Relaxed point defects in NbTeS3Rb3 (P1)

Each is one defect in a periodic cell, named by the atoms that it adds and removes. Nearby atoms may have rearranged, and its site needn't be the most stable one. Unless it was free, the lattice is the bulk crystal's, which may come from another functional.

Rb in place of one S atom (Nb8Rb25S23Te8, charge +2, atomic moments summing to 0.8 μB), loosely relaxed in r2SCAN+rVV10:
64
Lattice="-9.7377 -0.1311 9.7899 -9.9439 0.1161 -9.7805 -9.5445 -11.3658 0.0031" pbc="T T T"
Te -10.113 -0.096 -8.665
S -16.599 -5.745 -7.195
Rb -14.292 -3.403 -6.914
Rb -13.751 -7.812 -6.761
Rb -17.005 -10.508 -6.145
Rb -10.43 -1.621 -5.313
Nb -16.665 -5.804 -4.912
S -21.577 -8.743 -4.828
Nb -22.575 -10.723 -4.432
S -8.277 -3.819 -4.422
S -17.68 -7.747 -4.269
S -14.492 -5.726 -4.121
S -17.82 -4.004 -4.129
Rb -10.986 -5.996 -3.9
Rb -5.196 -2.228 -3.044
Rb -14.701 -8.954 -2.934
Rb -15.015 -2.571 -2.891
Te -8.084 -0.053 -2.889
S -12.341 -0.541 -2.644
S -12.359 -11.303 -2.472
Rb -9.985 -8.951 -1.878
Rb -19.866 -8.745 -1.899
Rb -9.987 -2.82 -1.568
Rb -15.901 -5.697 -0.886
S -19.55 -5.545 -0.685
Rb -6.161 -5.532 -0.748
S -12.882 -4.061 -0.581
S -9.601 -5.876 -0.549
Nb -17.377 -11.348 -0.294
S -12.772 -7.804 -0.309
S -22.643 -7.54 -0.295
Nb -27.051 -11.343 -0.109
Nb -11.75 -5.843 0.265
Nb -21.641 -5.561 0.26
Te -16.249 -9.116 0.416
Te -6.5 -2.097 0.431
Rb -22.994 -10.859 0.496
Te -26.086 -9.005 0.53
Te -15.97 -1.938 0.605
Rb -13.202 -11.16 0.662
Te -10.144 -0.093 0.871
Rb -18.72 -3.637 1.891
Rb -19.047 -7.764 2.158
Rb -9.342 -7.988 2.392
S -16.31 -5.605 2.474
Rb -9.076 -3.549 2.47
S -11.612 -5.678 2.553
S -21.389 -5.397 2.562
Rb -14.019 -7.877 2.921
Rb -13.665 -3.255 2.93
Rb -17.654 -10.952 3.763
S -4.639 -0.318 3.929
S -23.712 -11.382 3.971
S -10.924 -1.786 4.511
S -20.711 -9.306 4.605
Nb -16.616 -5.665 4.731
Nb -21.699 -11.318 5.072
S -17.536 -7.674 5.295
S -14.545 -5.49 5.714
Rb -11.006 -5.648 5.847
Rb -14.863 -8.569 6.994
Te -7.633 -0.159 7.093
Rb -10.261 -2.522 7.724
S -12.911 -3.912 9.284

Rb in place of one Te atom (Nb8Rb25S24Te7, charge +1), loosely relaxed in r2SCAN+rVV10:
64
Lattice="-9.7377 -0.1311 9.7899 -9.9439 0.1161 -9.7805 -9.5445 -11.3658 0.0031" pbc="T T T"
Te -10.447 0.025 -8.82
S -16.479 -5.55 -7.233
Rb -13.922 -7.963 -6.862
Rb -13.973 -3.194 -6.948
Rb -18.211 -10.665 -5.843
S -11.467 -1.664 -5.261
S -21.23 -9.158 -5.171
Nb -16.528 -5.706 -4.96
Nb -22.192 -11.177 -4.63
S -17.68 -7.588 -4.356
S -14.362 -5.858 -4.195
S -8.001 -3.949 -4.092
S -17.522 -3.85 -4.055
Rb -10.884 -5.856 -3.986
Rb -14.36 -2.779 -3.111
Rb -14.677 -8.96 -2.945
Rb -5.015 -2.326 -2.94
Te -7.79 -0.125 -2.767
S -22.353 -11.28 -2.37
S -12.296 -11.257 -2.327
Rb -10.392 -2.486 -2.096
Rb -19.845 -8.875 -1.978
Rb -9.927 -8.824 -1.826
Rb -16.007 -5.704 -0.914
Rb -6.327 -5.446 -0.916
S -19.514 -5.627 -0.659
S -9.683 -5.593 -0.641
S -12.969 -3.851 -0.415
S -12.796 -7.615 -0.328
Nb -17.36 -11.35 -0.195
S -22.474 -7.802 -0.218
Te -16.428 -2.234 -0.072
Te -26.177 -8.996 -0.028
Nb -27.232 -11.348 0.343
Nb -21.615 -5.74 0.253
Nb -11.778 -5.661 0.28
Te -16.333 -9.025 0.447
Te -6.41 -2.002 0.635
Rb -23.275 -11.178 0.74
Rb -13.364 -10.904 0.842
Te -10.227 -0.138 0.791
Rb -9.155 -7.77 2.194
Rb -19.108 -7.734 2.173
S -21.442 -5.563 2.542
S -16.474 -5.611 2.546
Rb -18.938 -3.36 2.482
Rb -9.102 -3.415 2.457
S -11.587 -5.574 2.572
Rb -13.999 -3.311 2.788
Rb -13.914 -7.88 2.973
Rb -17.693 -10.623 3.577
S -14.037 -0.23 4.126
S -14.388 -11.38 4.266
S -20.808 -9.186 4.73
Nb -16.48 -5.767 4.826
S -10.421 -1.504 4.831
Nb -21.585 -11.283 5.229
S -17.296 -7.82 5.457
S -14.308 -5.535 5.557
Rb -10.726 -5.764 5.803
Rb -7.341 -0.72 6.484
Rb -14.246 -8.62 6.81
Rb -10.26 -2.608 8.006
S -12.953 -4.152 9.225

Rb in place of one Te atom (Nb8Rb25S24Te7, charge +3), loosely relaxed in r2SCAN+rVV10:
64
Lattice="-9.7377 -0.1311 9.7899 -9.9439 0.1161 -9.7805 -9.5445 -11.3658 0.0031" pbc="T T T"
Te -10.17 -0.122 -8.872
S -16.545 -5.209 -7.371
Rb -13.881 -3.11 -6.912
Rb -13.94 -7.749 -6.787
Rb -17.74 -10.825 -5.893
S -20.958 -9.2 -5.355
S -11.246 -1.623 -5.384
Nb -16.58 -5.558 -5.074
Nb -22.003 -11.156 -4.802
S -17.48 -7.609 -4.585
S -14.434 -5.441 -4.258
Rb -10.941 -5.785 -4.016
S -17.818 -3.956 -4.044
S -7.752 -3.822 -3.891
Rb -14.629 -8.643 -3.087
Rb -14.875 -2.341 -2.982
S -22.191 -11.217 -2.516
Te -7.387 -0.299 -2.5
S -12.499 -11.18 -2.349
Rb -10.566 -2.378 -2.269
Rb -19.74 -8.882 -2.074
Rb -10.014 -8.905 -1.888
Rb -16.066 -5.327 -1.018
S -9.772 -5.692 -0.752
S -19.512 -5.541 -0.681
Rb -7.484 -3.539 -0.512
S -12.946 -3.732 -0.393
S -22.411 -7.765 -0.282
S -12.99 -7.516 -0.344
Nb -17.524 -0.109 -0.119
Nb -16.84 -11.179 -0.013
Te -16.339 -8.718 0.205
Nb -21.6 -5.685 0.238
Nb -11.845 -5.617 0.245
Te -25.935 -9.271 0.667
Te -16.139 -2.141 0.669
Rb -22.843 -11.196 0.832
Rb -13.015 -10.666 0.823
Te -9.676 -0.308 0.811
Rb -9.102 -7.755 2.11
Rb -19.049 -7.713 2.271
S -11.571 -5.609 2.523
S -21.398 -5.547 2.514
Rb -18.882 -3.452 2.498
S -16.411 -5.661 2.691
Rb -9.243 -3.386 2.813
Rb -13.856 -7.906 3.042
Rb -13.846 -3.342 2.992
S -14.174 -11.332 4.001
Rb -17.963 -10.629 4.02
S -24.06 -11.284 4.207
S -11.263 -1.657 4.509
S -20.995 -9.183 4.628
Nb -16.45 -5.787 4.968
Nb -21.991 -11.182 5.171
S -17.544 -7.685 5.605
S -14.266 -5.894 5.698
Rb -10.774 -6.05 5.784
Rb -14.315 -2.694 6.564
Rb -14.673 -9.181 6.817
Te -7.722 -0.304 7.089
Rb -10.384 -2.584 7.743
Rb -15.38 -6.419 8.85
S -13.063 -4.108 9.313

Rb in place of one Te atom (Nb8Rb25S24Te7, charge +2, atomic moments summing to 0.8 μB), loosely relaxed in r2SCAN+rVV10:
64
Lattice="-9.7377 -0.1311 9.7899 -9.9439 0.1161 -9.7805 -9.5445 -11.3658 0.0031" pbc="T T T"
Te -10.385 -0.025 -8.892
S -16.473 -5.575 -7.229
Rb -14.004 -3.213 -6.945
Rb -13.886 -7.987 -6.813
Rb -18.442 -10.593 -5.731
S -11.471 -1.581 -5.348
S -21.333 -9.107 -5.173
Nb -16.533 -5.728 -4.954
Nb -22.253 -11.156 -4.65
S -17.705 -7.599 -4.356
S -14.371 -5.908 -4.189
S -8.013 -3.94 -4.091
Rb -10.884 -5.841 -3.994
S -17.496 -3.86 -4.029
Rb -14.293 -2.835 -3.165
Rb -14.662 -8.998 -2.945
Rb -4.99 -2.309 -2.934
Te -7.757 -0.136 -2.787
S -22.392 -11.303 -2.393
S -12.227 -11.258 -2.307
Rb -10.391 -2.474 -2.1
Rb -19.861 -8.893 -1.944
Rb -9.97 -8.756 -1.83
Rb -16.006 -5.731 -0.932
Rb -6.347 -5.42 -0.938
S -19.554 -5.651 -0.649
S -9.698 -5.561 -0.636
S -13.002 -3.816 -0.387
S -12.79 -7.593 -0.322
Nb -17.328 -11.357 -0.213
S -22.533 -7.816 -0.192
Te -26.207 -9.076 -0.141
Te -16.436 -2.25 -0.116
Nb -21.654 -5.754 0.269
Nb -11.792 -5.628 0.287
Te -16.31 -9.033 0.427
Nb -17.606 -0.025 0.483
Te -6.381 -2 0.625
Rb -23.184 -11.191 0.732
Te -10.184 -0.148 0.799
Rb -13.337 -10.899 0.867
Rb -19.128 -7.75 2.13
Rb -9.15 -7.718 2.163
Rb -18.963 -3.429 2.495
Rb -9.077 -3.396 2.47
S -21.466 -5.574 2.555
S -16.502 -5.63 2.559
S -11.581 -5.558 2.575
Rb -13.997 -3.335 2.831
Rb -13.949 -7.837 2.939
Rb -17.665 -10.546 3.574
S -13.962 -0.246 4.121
S -14.438 -11.399 4.248
S -20.789 -9.158 4.743
Nb -16.491 -5.762 4.845
S -10.315 -1.439 4.847
Nb -21.522 -11.266 5.24
S -17.283 -7.807 5.535
S -14.315 -5.503 5.552
Rb -10.739 -5.831 5.791
Rb -7.314 -0.714 6.475
Rb -14.188 -8.559 6.771
Rb -10.291 -2.688 7.953
S -12.972 -4.152 9.247

Nb in place of one S atom (Nb9Rb24S23Te8, charge +1, atomic moments summing to 1.6 μB), relaxed in r2SCAN+rVV10:
64
Lattice="-9.7377 -0.1311 9.7899 -9.9439 0.1161 -9.7805 -9.5445 -11.3658 0.0031" pbc="T T T"
Te -10.181 -0.05 -8.208
S -16.486 -5.711 -7.201
Rb -14.136 -3.219 -6.939
Rb -13.76 -7.756 -6.798
Rb -16.71 -9.942 -6.086
Nb -19.83 -11.075 -5.381
S -20.994 -9.009 -5.042
Nb -16.561 -5.618 -4.912
Nb -22.197 -11.057 -4.559
S -17.763 -3.797 -4.272
S -8.073 -4.07 -4.174
S -17.574 -7.489 -4.077
S -14.395 -5.521 -4.121
Rb -10.876 -5.991 -4.003
Te -8.429 -0.154 -3.26
Rb -5.237 -2.326 -3.188
Rb -14.52 -8.824 -2.968
Rb -15.06 -2.373 -2.833
S -2.791 -0.005 -2.456
S -12.743 -0.065 -2.31
Rb -10.579 -2.698 -2.045
Rb -10.003 -8.87 -1.903
Rb -19.928 -8.771 -1.84
Rb -16.1 -5.646 -0.874
Rb -6.166 -5.605 -0.903
S -9.734 -5.689 -0.641
S -19.54 -5.552 -0.647
Nb -7.987 -0.08 -0.588
S -13.105 -4.07 -0.442
S -12.767 -7.829 -0.281
S -22.641 -7.576 -0.295
Nb -17.646 -0.014 0.023
Te -16.332 -9.25 0.146
Te -6.549 -2.108 0.177
Nb -11.836 -5.814 0.273
Nb -21.636 -5.604 0.279
Te -26.123 -9.012 0.405
Rb -13.266 -11.242 0.649
Te -16.143 -2.01 0.707
Rb -23.059 -10.926 0.775
Te -10.158 -0.215 0.79
Rb -18.996 -7.86 2.163
Rb -9.231 -7.79 2.247
Rb -9.081 -3.574 2.272
Rb -18.81 -3.561 2.438
S -16.337 -5.734 2.529
S -11.625 -5.703 2.561
S -21.394 -5.509 2.573
Rb -13.935 -8.087 2.952
Rb -13.747 -3.368 2.954
Rb -17.543 -11.18 3.78
S -4.596 -0.167 3.912
S -14.194 -0.165 4.056
S -10.908 -1.823 4.471
S -20.815 -9.325 4.593
Nb -16.503 -5.892 4.805
Nb -21.695 -11.385 5.089
S -17.455 -7.908 5.319
S -14.379 -5.763 5.691
Rb -10.815 -5.793 5.789
Rb -14.696 -9.04 6.895
Te -7.911 -0.223 7.227
Rb -10.334 -2.639 7.749
S -12.933 -3.954 9.331

Nb in place of one S atom (Nb9Rb24S23Te8, charge +3), relaxed in r2SCAN+rVV10:
64
Lattice="-9.7377 -0.1311 9.7899 -9.9439 0.1161 -9.7805 -9.5445 -11.3658 0.0031" pbc="T T T"
Te -19.836 -11.218 -8.951
Rb -13.506 -2.812 -7.072
Rb -13.694 -7.915 -6.776
Rb -17.462 -10.923 -6.133
S -11.038 -1.207 -5.453
S -21.225 -8.778 -5.052
S -16.738 -7.601 -5.039
Nb -21.973 -10.93 -4.725
S -13.689 -5.091 -4.692
Rb -10.515 -6.08 -4.374
Nb -15.991 -5.683 -4.151
S -17.493 -4.033 -4.227
S -8.012 -3.972 -3.987
Rb -15.079 -1.96 -3.116
Rb -14.925 -9.485 -3.036
Rb -5.108 -2.394 -2.929
Te -8.051 -0.275 -2.796
S -22.252 -11.227 -2.476
S -2.767 0.027 -2.499
Nb -13.823 -5.715 -2.388
Rb -10.68 -2.48 -2.378
Rb -10.085 -8.866 -2.113
Rb -19.931 -8.878 -1.939
S -13.142 -7.588 -1.111
S -19.777 -5.676 -1.13
Rb -6.143 -5.565 -0.979
S -9.917 -5.537 -0.919
S -13.516 -3.945 -0.898
Rb -16.797 -5.385 -0.371
S -22.796 -7.61 -0.315
Nb -27.2 -11.189 -0.188
Nb -7.862 -0.16 -0.232
Nb -12.007 -5.701 -0.14
Nb -21.705 -5.658 0.097
Te -16.294 -9.211 0.35
Rb -13.317 -11.212 0.641
Te -26.182 -8.902 0.582
Te -16.255 -1.882 0.596
Rb -23.12 -10.885 0.699
Te -6.516 -2.214 0.671
Te -10.232 -0.27 0.793
Rb -19.003 -7.918 2.142
S -11.958 -5.777 2.113
Rb -9.404 -7.912 2.295
Rb -9.351 -3.574 2.257
S -21.238 -5.559 2.35
Rb -18.895 -3.286 2.57
S -16.48 -5.587 2.657
Rb -13.986 -3.313 3.002
Rb -14.162 -8.043 3.099
Rb -17.535 -11.145 3.655
S -14.09 -11.287 4.051
S -14.315 -0.116 4.065
S -20.698 -9.569 4.429
S -11.168 -2.115 4.523
Nb -16.504 -5.79 4.919
Nb -12.226 -0.139 5.026
S -17.393 -7.845 5.385
Rb -11.085 -5.591 5.581
S -14.348 -5.673 5.693
Rb -14.602 -8.919 6.892
Te -17.382 -11.37 7.029
Rb -10.273 -2.567 7.768
S -12.978 -3.944 9.278

Nb in place of one S atom (Nb9Rb24S23Te8, charge -1, atomic moments summing to 1.6 μB), relaxed in r2SCAN+rVV10:
64
Lattice="-9.7377 -0.1311 9.7899 -9.9439 0.1161 -9.7805 -9.5445 -11.3658 0.0031" pbc="T T T"
Te -10.201 -0.014 -8.211
S -16.438 -5.584 -7.222
Rb -14.078 -3.158 -6.959
Rb -13.791 -7.778 -6.807
Rb -16.723 -10.213 -6.205
Nb -19.891 -10.949 -5.393
S -21.058 -8.877 -5.011
Nb -16.535 -5.624 -4.937
Nb -22.16 -11.007 -4.576
S -17.53 -7.564 -4.256
S -17.778 -3.863 -4.207
S -14.381 -5.542 -4.107
S -8.095 -4.117 -4.107
Rb -10.893 -6.02 -3.966
Te -8.502 -0.138 -3.304
Rb -5.322 -2.287 -3.182
Rb -14.586 -8.883 -2.985
Rb -15.066 -2.338 -2.845
S -2.814 -0.025 -2.433
S -12.758 -0.095 -2.304
Rb -10.608 -2.625 -2.023
Rb -9.984 -8.908 -1.85
Rb -19.95 -8.814 -1.829
Rb -6.132 -5.576 -0.897
Rb -16.094 -5.626 -0.849
S -9.721 -5.68 -0.656
S -19.514 -5.579 -0.646
Nb -8.012 -0.07 -0.594
S -13.097 -4.078 -0.455
S -12.759 -7.812 -0.326
S -22.629 -7.571 -0.283
Nb -27.213 -11.352 -0.022
Te -16.336 -9.192 0.126
Te -6.539 -2.13 0.182
Nb -11.819 -5.813 0.259
Nb -21.603 -5.616 0.292
Te -26.137 -8.955 0.395
Rb -13.301 -11.23 0.677
Rb -23.123 -11.001 0.715
Te -16.234 -2.084 0.686
Te -10.185 -0.219 0.863
Rb -18.986 -7.907 2.171
Rb -9.17 -7.764 2.308
Rb -9.078 -3.527 2.269
S -11.617 -5.704 2.55
S -16.363 -5.699 2.557
S -21.373 -5.527 2.592
Rb -18.842 -3.47 2.564
Rb -13.95 -8.102 2.927
Rb -13.753 -3.354 2.903
Rb -17.436 -11.21 3.697
S -4.584 -0.179 3.869
S -14.142 -0.2 4.058
S -20.809 -9.341 4.635
S -10.903 -1.893 4.552
Nb -16.505 -5.9 4.826
Nb -21.662 -11.419 5.124
S -17.434 -7.931 5.303
S -14.377 -5.752 5.703
Rb -10.839 -5.74 5.809
Rb -14.681 -9.094 6.891
Te -7.868 -0.18 7.139
Rb -10.252 -2.585 7.857
S -12.878 -3.963 9.326

Nb in place of one S atom (Nb9Rb24S23Te8, charge +2, atomic moments summing to 0.8 μB), loosely relaxed in r2SCAN+rVV10:
64
Lattice="-9.7377 -0.1311 9.7899 -9.9439 0.1161 -9.7805 -9.5445 -11.3658 0.0031" pbc="T T T"
Te -19.833 -11.219 -8.952
Rb -13.536 -2.836 -7.041
Rb -13.742 -7.882 -6.74
Rb -17.496 -10.845 -6.112
S -11.056 -1.223 -5.436
S -21.205 -8.797 -5.068
S -16.775 -7.629 -5.038
Nb -21.981 -10.934 -4.719
S -13.759 -5.133 -4.693
Rb -10.578 -6.076 -4.304
Nb -16.08 -5.635 -4.212
S -17.6 -3.964 -4.199
S -8.02 -3.974 -4.01
Rb -15.041 -2.042 -3.079
Rb -14.909 -9.45 -3.014
Rb -5.109 -2.399 -2.941
Te -8.049 -0.281 -2.791
S -22.26 -11.21 -2.469
S -2.759 -0.002 -2.502
Nb -13.902 -5.806 -2.39
Rb -10.696 -2.505 -2.345
Rb -10.032 -8.871 -2.115
Rb -19.908 -8.872 -1.955
S -12.942 -7.642 -1.155
S -19.783 -5.686 -1.122
Rb -6.192 -5.544 -0.991
S -13.446 -4.008 -0.928
S -9.819 -5.531 -0.848
Rb -16.784 -5.307 -0.409
S -22.796 -7.617 -0.307
Nb -27.192 -11.185 -0.18
Nb -7.865 -0.154 -0.228
Nb -11.951 -5.727 -0.137
Nb -21.71 -5.659 0.103
Te -16.318 -9.196 0.349
Rb -13.31 -11.141 0.631
Te -26.181 -8.89 0.57
Te -16.244 -1.857 0.631
Rb -23.115 -10.868 0.72
Te -6.492 -2.187 0.678
Te -10.236 -0.278 0.794
S -11.963 -5.768 2.142
Rb -19.017 -7.915 2.153
Rb -9.393 -7.849 2.278
Rb -9.331 -3.613 2.26
S -21.237 -5.553 2.353
S -16.49 -5.588 2.635
Rb -18.898 -3.274 2.577
Rb -13.957 -3.329 2.951
Rb -14.131 -8.024 3.055
Rb -17.551 -11.198 3.669
S -14.096 -11.278 4.054
S -14.335 -0.13 4.075
S -20.717 -9.57 4.429
S -11.166 -2.104 4.499
Nb -16.512 -5.791 4.897
Nb -12.239 -0.145 5.023
S -17.411 -7.842 5.364
Rb -11.053 -5.587 5.547
S -14.358 -5.678 5.682
Rb -14.609 -8.909 6.882
Te -17.335 -11.391 7.037
Rb -10.243 -2.581 7.744
S -12.981 -3.945 9.277

Nb in place of one S atom (Nb9Rb24S23Te8, charge -2, atomic moments summing to 2.4 μB), relaxed in r2SCAN+rVV10:
64
Lattice="-9.7377 -0.1311 9.7899 -9.9439 0.1161 -9.7805 -9.5445 -11.3658 0.0031" pbc="T T T"
Te -10.215 0.011 -8.176
S -16.42 -5.541 -7.224
Rb -14.054 -3.142 -6.979
Rb -13.799 -7.812 -6.802
Rb -16.727 -10.326 -6.31
Nb -19.911 -10.981 -5.378
S -21.058 -8.877 -5
Nb -16.525 -5.64 -4.945
Nb -22.195 -10.989 -4.592
S -17.518 -7.605 -4.342
S -17.788 -3.911 -4.171
S -14.377 -5.575 -4.093
S -8.092 -4.106 -4.087
Rb -10.899 -6.029 -3.95
Te -8.41 -0.123 -3.361
Rb -5.301 -2.285 -3.181
Rb -14.689 -8.951 -2.972
Rb -15.08 -2.341 -2.841
S -2.815 -0.015 -2.414
S -12.769 -0.088 -2.32
Rb -10.552 -2.548 -1.993
Rb -19.942 -8.867 -1.809
Rb -9.979 -8.916 -1.823
Rb -6.125 -5.579 -0.882
Rb -16.071 -5.62 -0.833
S -9.706 -5.67 -0.669
S -19.507 -5.608 -0.645
Nb -8.005 -0.074 -0.594
S -13.067 -4.042 -0.471
S -12.768 -7.77 -0.365
S -22.633 -7.579 -0.291
Nb -27.255 -11.35 -0.053
Te -16.35 -9.148 0.181
Nb -11.806 -5.79 0.241
Te -6.526 -2.157 0.175
Nb -21.594 -5.636 0.293
Te -26.132 -8.942 0.376
Rb -13.336 -11.202 0.674
Rb -23.153 -11.034 0.689
Te -16.267 -2.103 0.691
Te -10.22 -0.168 0.895
Rb -18.989 -7.908 2.175
Rb -9.154 -7.771 2.309
Rb -9.077 -3.49 2.287
S -11.612 -5.692 2.535
S -16.367 -5.672 2.573
S -21.375 -5.546 2.598
Rb -18.86 -3.447 2.596
Rb -13.951 -8.084 2.909
Rb -13.751 -3.332 2.886
Rb -17.439 -11.153 3.673
S -4.611 -0.174 3.852
S -14.116 -0.175 4.064
S -10.94 -1.953 4.608
S -20.757 -9.369 4.658
Nb -16.502 -5.885 4.838
Nb -21.643 -11.432 5.146
S -17.437 -7.91 5.313
S -14.368 -5.744 5.708
Rb -10.85 -5.743 5.809
Rb -14.695 -9.093 6.893
Te -7.886 -0.179 7.086
Rb -10.223 -2.585 7.9
S -12.854 -3.98 9.316

Nb in place of one Te atom (Nb9Rb24S24Te7, charge +1), loosely relaxed in r2SCAN+rVV10:
64
Lattice="-9.7377 -0.1311 9.7899 -9.9439 0.1161 -9.7805 -9.5445 -11.3658 0.0031" pbc="T T T"
Te -19.679 -11.259 -8.939
S -16.455 -5.429 -7.107
Rb -13.935 -7.782 -6.76
Rb -14.037 -3.098 -6.549
Rb -17.778 -10.853 -5.856
S -11.215 -1.565 -5.397
S -20.937 -9.15 -5.153
Nb -16.56 -5.702 -4.828
Nb -21.96 -11.143 -4.668
S -17.559 -7.71 -4.339
S -8.015 -4.034 -4.182
Rb -10.903 -6.006 -4.045
S -14.412 -5.638 -4.003
S -17.761 -4.016 -3.879
Rb -14.777 -8.896 -2.841
Rb -14.877 -2.38 -2.817
Te -7.45 -0.856 -2.716
S -12.358 -11.111 -2.498
S -22.147 -11.271 -2.387
Rb -10.555 -2.68 -2.382
Rb -9.924 -8.845 -2.017
Rb -19.914 -8.74 -1.941
Rb -6.255 -5.618 -0.909
Rb -15.891 -5.571 -0.795
S -9.603 -5.635 -0.721
S -19.847 -5.224 -0.674
Nb -17.297 -10.901 -0.359
S -12.698 -7.638 -0.445
S -22.782 -7.312 -0.402
S -12.922 -3.898 -0.442
Nb -27.024 -11.338 -0.196
S -3.622 -3.461 -0.17
Nb -7.137 -1.72 -0.127
Nb -11.694 -5.707 0.211
Nb -21.92 -5.326 0.288
Te -25.877 -9.11 0.523
Te -16.158 -2.053 0.624
Rb -13.196 -11.089 0.722
Te -9.734 -1.094 0.686
Te -16.058 -8.865 0.759
Rb -22.734 -11.216 0.899
Rb -19.072 -7.509 2.082
Rb -9.06 -7.84 2.191
Rb -18.945 -3.39 2.376
S -11.512 -5.703 2.513
S -16.372 -5.582 2.527
S -21.557 -5.445 2.547
Rb -9.121 -3.65 2.887
Rb -13.816 -3.431 2.852
Rb -13.7 -7.973 3.09
Rb -17.689 -10.796 3.653
S -24.033 -11.287 4.145
S -14.118 -11.328 4.164
S -20.838 -9.377 4.273
S -11.331 -1.86 4.467
Nb -16.494 -5.854 4.782
Nb -21.919 -11.261 5.017
S -17.527 -7.833 5.268
S -14.344 -5.85 5.663
Rb -10.871 -5.941 5.792
Rb -14.235 -2.728 6.495
Rb -14.623 -9.007 6.857
Te -7.661 -0.179 6.989
Rb -10.344 -2.401 7.697

Nb in place of one Te atom (Nb9Rb24S24Te7, charge -1), loosely relaxed in r2SCAN+rVV10:
64
Lattice="-9.7377 -0.1311 9.7899 -9.9439 0.1161 -9.7805 -9.5445 -11.3658 0.0031" pbc="T T T"
Te -10.608 0.006 -8.755
S -16.465 -5.522 -7.323
Rb -13.777 -3.101 -6.999
Rb -13.925 -7.822 -6.934
Rb -18.197 -10.724 -5.833
S -11.3 -1.671 -5.154
S -21.129 -9.099 -5.078
Nb -16.602 -5.614 -5.052
Nb -22.063 -11.166 -4.637
S -17.701 -7.53 -4.432
S -17.707 -3.766 -4.27
S -14.447 -5.698 -4.225
S -8.022 -3.965 -4.151
Rb -10.928 -5.91 -3.989
Rb -14.666 -2.547 -3.25
Rb -14.827 -8.886 -3.012
Rb -5.093 -2.4 -2.957
Te -7.827 -0.133 -2.699
S -22.406 -11.263 -2.382
S -12.523 -11.276 -2.448
Rb -10.419 -2.451 -2.029
Rb -9.934 -9.067 -1.884
Rb -19.77 -8.855 -1.943
Nb -26.311 -11.296 -1.539
Rb -15.968 -5.648 -0.938
Rb -6.225 -5.467 -0.949
S -9.649 -5.696 -0.722
S -19.401 -5.557 -0.72
S -12.949 -3.973 -0.621
S -12.79 -7.693 -0.468
S -22.429 -7.671 -0.38
Nb -7.769 -0.004 -0.115
Te -25.987 -8.919 0.057
Te -16.123 -2.199 0.071
Nb -21.496 -5.671 0.184
Nb -11.766 -5.75 0.152
Te -16.329 -9.007 0.439
Nb -27.258 -11.341 0.475
Te -6.391 -2.087 0.641
Rb -13.438 -10.938 0.69
Rb -23.112 -11.017 0.77
Te -10.132 -0.135 0.987
Rb -9.149 -7.829 2.125
Rb -19.027 -7.894 2.298
Rb -9.162 -3.472 2.365
Rb -18.877 -3.34 2.383
S -21.332 -5.586 2.489
S -16.428 -5.625 2.505
S -11.614 -5.643 2.454
Rb -13.883 -3.283 2.764
Rb -13.868 -7.971 2.926
S -24.022 -11.388 4.08
S -14.191 -11.379 4.149
Rb -17.715 -11.267 4.311
S -20.889 -9.382 4.608
S -11.216 -1.889 4.563
Nb -16.494 -5.786 4.78
Nb -21.949 -11.363 5.091
S -17.356 -7.825 5.392
S -14.328 -5.583 5.549
Rb -10.816 -5.681 5.767
Rb -14.263 -8.681 6.671
Rb -10.106 -2.363 7.833
S -12.801 -4.05 9.176
